Relaxed structures from a DFT study of these cases:
- the Σ5 (310)[001] symmetric tilt grain boundary in fcc Cu; pulled along its normal at 0 K with the lateral lattice held, 40-site bicrystal 3.6 Å across at its narrowest with boundaries 12 Å apart
- a perfect crystal of fcc Cu; pulled normal to (310) at 0 K with the lateral lattice held and no shear, in its smallest cell

They can include metastable forms, forms that only their symmetry keeps from distorting, and reference structures, such as a clean host or a free molecule. Many lattices were held, and may come from another functional. Learned potentials proposed many of the starting structures, and made any amorphous part.

A periodic cell (40 Cu atoms), relaxed in RPBE with the lattice held, which leaves a tensile stress of 13.5 GPa along z:
40
Lattice="3.6801 0 0 0 5.8187 0 0 0 27.5393" pbc="T T T"
Cu 2.752 4.831 0.736
Cu 0.912 3.087 1.417
Cu 2.752 1.346 2.016
Cu 0.913 5.44 2.614
Cu 2.752 3.7 3.314
Cu 0.913 1.963 3.963
Cu 2.752 0.234 4.602
Cu 0.912 4.329 5.251
Cu 2.753 2.596 5.901
Cu 0.913 0.86 6.545
Cu 2.753 4.947 7.21
Cu 0.913 3.211 7.856
Cu 2.753 1.478 8.505
Cu 0.912 5.572 9.154
Cu 2.753 3.843 9.795
Cu 0.913 2.105 10.443
Cu 2.752 0.366 11.142
Cu 0.912 4.46 11.741
Cu 2.752 2.721 12.342
Cu 0.912 0.974 13.014
Cu 2.754 4.974 13.774
Cu 2.753 2.622 15.098
Cu 0.912 4.408 15.776
Cu 2.752 0.319 16.466
Cu 0.913 2.066 17.092
Cu 2.752 3.797 17.687
Cu 0.912 5.542 18.372
Cu 2.752 1.472 19.024
Cu 0.913 3.214 19.681
Cu 2.752 4.952 20.325
Cu 0.912 0.873 20.983
Cu 2.753 2.613 21.626
Cu 0.913 4.354 22.285
Cu 2.753 0.285 22.936
Cu 0.913 2.03 23.622
Cu 2.752 3.762 24.217
Cu 0.913 5.508 24.843
Cu 2.753 1.421 25.529
Cu 0.912 3.208 26.215
Cu 0.911 0.837 27.521

A periodic cell (40 Cu atoms), relaxed in RPBE with the lattice held, which leaves a tensile stress of 13.3 GPa along z:
40
Lattice="3.6801 0 0 0 5.8187 0 0 0 27.7189" pbc="T T T"
Cu 0.914 0.886 0.027
Cu 2.754 4.904 0.847
Cu 0.914 3.136 1.454
Cu 2.755 1.401 2.07
Cu 0.914 5.484 2.682
Cu 2.754 3.735 3.367
Cu 0.914 1.997 4.018
Cu 2.754 0.264 4.658
Cu 0.914 4.354 5.303
Cu 2.754 2.615 5.951
Cu 0.914 0.874 6.598
Cu 2.754 4.955 7.26
Cu 0.914 3.214 7.906
Cu 2.754 1.475 8.555
Cu 0.914 5.564 9.2
Cu 2.754 3.832 9.84
Cu 0.914 2.092 10.49
Cu 2.754 0.345 11.178
Cu 0.914 4.428 11.787
Cu 2.754 2.692 12.401
Cu 0.914 0.927 13.018
Cu 2.754 4.941 13.823
Cu 2.754 2.676 15.259
Cu 0.914 4.445 15.9
Cu 2.754 0.346 16.616
Cu 0.914 2.087 17.223
Cu 2.754 3.814 17.816
Cu 0.914 5.552 18.501
Cu 2.754 1.479 19.153
Cu 0.914 3.213 19.805
Cu 2.755 4.946 20.446
Cu 0.914 0.86 21.102
Cu 2.754 2.592 21.743
Cu 0.914 4.327 22.395
Cu 2.755 0.254 23.047
Cu 0.915 1.991 23.733
Cu 2.755 3.719 24.325
Cu 0.915 5.461 24.932
Cu 2.755 1.361 25.652
Cu 0.914 3.128 26.283

A periodic cell (1 Cu atom), relaxed in r2SCAN with the lattice held, which leaves a tensile stress of 0.6 GPa along z:
1
Lattice="0 -2.266 -1.133 -1.7914 -0.5665 -1.6995 1.7914 1.6995 -0.5665" pbc="T T T"
Cu 0 0 0

A periodic cell (1 Cu atom), relaxed in r2SCAN with the lattice held, which leaves a tensile stress of 6.7 GPa along z:
1
Lattice="0 -2.266 -1.167 -1.7914 -0.5665 -1.7505 1.7914 1.6995 -0.5835" pbc="T T T"
Cu 0 0 0

A periodic cell (1 Cu atom), relaxed in r2SCAN with the lattice held, which leaves a tensile stress of 11.5 GPa along z:
1
Lattice="0 -2.266 -1.201 -1.7914 -0.5665 -1.8014 1.7914 1.6995 -0.6005" pbc="T T T"
Cu 0 0 0

A periodic cell (1 Cu atom), relaxed in r2SCAN with the lattice held, which leaves a tensile stress of 15.2 GPa along z:
1
Lattice="0 -2.266 -1.2349 -1.7914 -0.5665 -1.8524 1.7914 1.6995 -0.6175" pbc="T T T"
Cu 0 0 0

A periodic cell (1 Cu atom), relaxed in r2SCAN with the lattice held, which leaves a tensile stress of 17.9 GPa along z:
1
Lattice="0 -2.266 -1.2689 -1.7914 -0.5665 -1.9034 1.7914 1.6995 -0.6345" pbc="T T T"
Cu 0 0 0

A periodic cell (1 Cu atom), relaxed in r2SCAN with the lattice held, which leaves a tensile stress of 20.0 GPa along z:
1
Lattice="0 -2.266 -1.3029 -1.7914 -0.5665 -1.9544 1.7914 1.6995 -0.6515" pbc="T T T"
Cu 0 0 0

A periodic cell (1 Cu atom), relaxed in r2SCAN with the lattice held, which leaves a tensile stress of 21.7 GPa along z:
1
Lattice="0 -2.266 -1.3369 -1.7914 -0.5665 -2.0054 1.7914 1.6995 -0.6685" pbc="T T T"
Cu 0 0 0

A periodic cell (1 Cu atom), relaxed in r2SCAN with the lattice held, which leaves a tensile stress of 22.9 GPa along z:
1
Lattice="0 -2.266 -1.3709 -1.7914 -0.5665 -2.0564 1.7914 1.6995 -0.6855" pbc="T T T"
Cu 0 0 0

A periodic cell (1 Cu atom), relaxed in r2SCAN with the lattice held, which leaves a tensile stress of 23.8 GPa along z:
1
Lattice="0 -2.266 -1.4049 -1.7914 -0.5665 -2.1073 1.7914 1.6995 -0.7025" pbc="T T T"
Cu 0 0 0

A periodic cell (1 Cu atom), relaxed in r2SCAN with the lattice held, which leaves a tensile stress of 24.4 GPa along z:
1
Lattice="0 -2.266 -1.4389 -1.7914 -0.5665 -2.1583 1.7914 1.6995 -0.7194" pbc="T T T"
Cu 0 0 0

A periodic cell (1 Cu atom), relaxed in r2SCAN with the lattice held, which leaves a tensile stress of 24.6 GPa along z:
1
Lattice="0 -2.266 -1.4729 -1.7914 -0.5665 -2.2093 1.7914 1.6995 -0.7364" pbc="T T T"
Cu 0 0 0

A periodic cell (1 Cu atom), relaxed in r2SCAN with the lattice held, which leaves a tensile stress of 24.5 GPa along z:
1
Lattice="0 -2.266 -1.5409 -1.7914 -0.5665 -2.3113 1.7914 1.6995 -0.7704" pbc="T T T"
Cu 0 0 0

A periodic cell (1 Cu atom), relaxed in r2SCAN with the lattice held, which leaves a tensile stress of 24.3 GPa along z:
1
Lattice="0 -2.266 -1.5748 -1.7914 -0.5665 -2.3623 1.7914 1.6995 -0.7874" pbc="T T T"
Cu 0 0 0

A periodic cell (1 Cu atom), relaxed in r2SCAN with the lattice held, which leaves a tensile stress of 24.0 GPa along z:
1
Lattice="0 -2.266 -1.6088 -1.7914 -0.5665 -2.4133 1.7914 1.6995 -0.8044" pbc="T T T"
Cu 0 0 0

A periodic cell (1 Cu atom), relaxed in r2SCAN with the lattice held, which leaves a tensile stress of 24.6 GPa along z:
1
Lattice="0 -2.266 -1.5154 -1.7914 -0.5665 -2.273 1.7914 1.6995 -0.7577" pbc="T T T"
Cu 0 0 0

A periodic cell (1 Cu atom), relaxed in PBEsol with the lattice held, which leaves a tensile stress of 0.6 GPa along z:
1
Lattice="0 -2.2574 -1.1287 -1.7846 -0.5643 -1.693 1.7846 1.693 -0.5643" pbc="T T T"
Cu 0 0 0

A periodic cell (1 Cu atom), relaxed in PBEsol with the lattice held, which leaves a tensile stress of 6.8 GPa along z:
1
Lattice="0 -2.2574 -1.1625 -1.7846 -0.5643 -1.7438 1.7846 1.693 -0.5813" pbc="T T T"
Cu 0 0 0

A periodic cell (1 Cu atom), relaxed in PBEsol with the lattice held, which leaves a tensile stress of 11.8 GPa along z:
1
Lattice="0 -2.2574 -1.1964 -1.7846 -0.5643 -1.7946 1.7846 1.693 -0.5982" pbc="T T T"
Cu 0 0 0

A periodic cell (1 Cu atom), relaxed in PBEsol with the lattice held, which leaves a tensile stress of 15.6 GPa along z:
1
Lattice="0 -2.2574 -1.2303 -1.7846 -0.5643 -1.8454 1.7846 1.693 -0.6151" pbc="T T T"
Cu 0 0 0

A periodic cell (1 Cu atom), relaxed in PBEsol with the lattice held, which leaves a tensile stress of 18.4 GPa along z:
1
Lattice="0 -2.2574 -1.2641 -1.7846 -0.5643 -1.8962 1.7846 1.693 -0.6321" pbc="T T T"
Cu 0 0 0

A periodic cell (1 Cu atom), relaxed in PBEsol with the lattice held, which leaves a tensile stress of 20.6 GPa along z:
1
Lattice="0 -2.2574 -1.298 -1.7846 -0.5643 -1.947 1.7846 1.693 -0.649" pbc="T T T"
Cu 0 0 0

A periodic cell (1 Cu atom), relaxed in PBEsol with the lattice held, which leaves a tensile stress of 22.3 GPa along z:
1
Lattice="0 -2.2574 -1.3319 -1.7846 -0.5643 -1.9978 1.7846 1.693 -0.6659" pbc="T T T"
Cu 0 0 0

A periodic cell (1 Cu atom), relaxed in PBEsol with the lattice held, which leaves a tensile stress of 23.7 GPa along z:
1
Lattice="0 -2.2574 -1.3657 -1.7846 -0.5643 -2.0486 1.7846 1.693 -0.6829" pbc="T T T"
Cu 0 0 0

A periodic cell (1 Cu atom), relaxed in PBEsol with the lattice held, which leaves a tensile stress of 24.6 GPa along z:
1
Lattice="0 -2.2574 -1.3996 -1.7846 -0.5643 -2.0994 1.7846 1.693 -0.6998" pbc="T T T"
Cu 0 0 0

A periodic cell (1 Cu atom), relaxed in PBEsol with the lattice held, which leaves a tensile stress of 25.2 GPa along z:
1
Lattice="0 -2.2574 -1.4334 -1.7846 -0.5643 -2.1501 1.7846 1.693 -0.7167" pbc="T T T"
Cu 0 0 0

A periodic cell (1 Cu atom), relaxed in PBEsol with the lattice held, which leaves a tensile stress of 25.5 GPa along z:
1
Lattice="0 -2.2574 -1.4673 -1.7846 -0.5643 -2.2009 1.7846 1.693 -0.7336" pbc="T T T"
Cu 0 0 0

A periodic cell (1 Cu atom), relaxed in PBEsol with the lattice held, which leaves a tensile stress of 25.5 GPa along z:
1
Lattice="0 -2.2574 -1.535 -1.7846 -0.5643 -2.3025 1.7846 1.693 -0.7675" pbc="T T T"
Cu 0 0 0

A periodic cell (1 Cu atom), relaxed in PBEsol with the lattice held, which leaves a tensile stress of 25.3 GPa along z:
1
Lattice="0 -2.2574 -1.5689 -1.7846 -0.5643 -2.3533 1.7846 1.693 -0.7844" pbc="T T T"
Cu 0 0 0

A periodic cell (1 Cu atom), relaxed in PBEsol with the lattice held, which leaves a tensile stress of 25.1 GPa along z:
1
Lattice="0 -2.2574 -1.6027 -1.7846 -0.5643 -2.4041 1.7846 1.693 -0.8014" pbc="T T T"
Cu 0 0 0

A periodic cell (1 Cu atom), relaxed in PBEsol with the lattice held, which leaves a tensile stress of 25.5 GPa along z:
1
Lattice="0 -2.2574 -1.5096 -1.7846 -0.5643 -2.2644 1.7846 1.693 -0.7548" pbc="T T T"
Cu 0 0 0

A periodic cell (1 Cu atom), relaxed in RPBE with the lattice held, which leaves a tensile stress of 0.6 GPa along z:
1
Lattice="0 -2.3275 -1.1637 -1.84 -0.5819 -1.7456 1.84 1.7456 -0.5819" pbc="T T T"
Cu 0 0 0

A periodic cell (1 Cu atom), relaxed in RPBE with the lattice held, which leaves a tensile stress of 5.3 GPa along z:
1
Lattice="0 -2.3275 -1.1986 -1.84 -0.5819 -1.798 1.84 1.7456 -0.5993" pbc="T T T"
Cu 0 0 0

A periodic cell (1 Cu atom), relaxed in RPBE with the lattice held, which leaves a tensile stress of 9.0 GPa along z:
1
Lattice="0 -2.3275 -1.2336 -1.84 -0.5819 -1.8503 1.84 1.7456 -0.6168" pbc="T T T"
Cu 0 0 0

A periodic cell (1 Cu atom), relaxed in RPBE with the lattice held, which leaves a tensile stress of 11.7 GPa along z:
1
Lattice="0 -2.3275 -1.2685 -1.84 -0.5819 -1.9027 1.84 1.7456 -0.6342" pbc="T T T"
Cu 0 0 0

A periodic cell (1 Cu atom), relaxed in RPBE with the lattice held, which leaves a tensile stress of 13.8 GPa along z:
1
Lattice="0 -2.3275 -1.3034 -1.84 -0.5819 -1.9551 1.84 1.7456 -0.6517" pbc="T T T"
Cu 0 0 0

A periodic cell (1 Cu atom), relaxed in RPBE with the lattice held, which leaves a tensile stress of 15.4 GPa along z:
1
Lattice="0 -2.3275 -1.3383 -1.84 -0.5819 -2.0074 1.84 1.7456 -0.6692" pbc="T T T"
Cu 0 0 0

A periodic cell (1 Cu atom), relaxed in RPBE with the lattice held, which leaves a tensile stress of 16.6 GPa along z:
1
Lattice="0 -2.3275 -1.3732 -1.84 -0.5819 -2.0598 1.84 1.7456 -0.6866" pbc="T T T"
Cu 0 0 0

A periodic cell (1 Cu atom), relaxed in RPBE with the lattice held, which leaves a tensile stress of 17.6 GPa along z:
1
Lattice="0 -2.3275 -1.4081 -1.84 -0.5819 -2.1122 1.84 1.7456 -0.7041" pbc="T T T"
Cu 0 0 0

A periodic cell (1 Cu atom), relaxed in RPBE with the lattice held, which leaves a tensile stress of 18.3 GPa along z:
1
Lattice="0 -2.3275 -1.443 -1.84 -0.5819 -2.1646 1.84 1.7456 -0.7215" pbc="T T T"
Cu 0 0 0

A periodic cell (1 Cu atom), relaxed in RPBE with the lattice held, which leaves a tensile stress of 18.6 GPa along z:
1
Lattice="0 -2.3275 -1.4779 -1.84 -0.5819 -2.2169 1.84 1.7456 -0.739" pbc="T T T"
Cu 0 0 0

A periodic cell (1 Cu atom), relaxed in RPBE with the lattice held, which leaves a tensile stress of 18.8 GPa along z:
1
Lattice="0 -2.3275 -1.5129 -1.84 -0.5819 -2.2693 1.84 1.7456 -0.7564" pbc="T T T"
Cu 0 0 0

A periodic cell (1 Cu atom), relaxed in RPBE with the lattice held, which leaves a tensile stress of 18.7 GPa along z:
1
Lattice="0 -2.3275 -1.5827 -1.84 -0.5819 -2.374 1.84 1.7456 -0.7913" pbc="T T T"
Cu 0 0 0

A periodic cell (1 Cu atom), relaxed in RPBE with the lattice held, which leaves a tensile stress of 18.6 GPa along z:
1
Lattice="0 -2.3275 -1.6176 -1.84 -0.5819 -2.4264 1.84 1.7456 -0.8088" pbc="T T T"
Cu 0 0 0

A periodic cell (1 Cu atom), relaxed in RPBE with the lattice held, which leaves a tensile stress of 18.3 GPa along z:
1
Lattice="0 -2.3275 -1.6525 -1.84 -0.5819 -2.4788 1.84 1.7456 -0.8263" pbc="T T T"
Cu 0 0 0

A periodic cell (1 Cu atom), relaxed in RPBE with the lattice held, which leaves a tensile stress of 18.8 GPa along z:
1
Lattice="0 -2.3275 -1.5565 -1.84 -0.5819 -2.3347 1.84 1.7456 -0.7782" pbc="T T T"
Cu 0 0 0
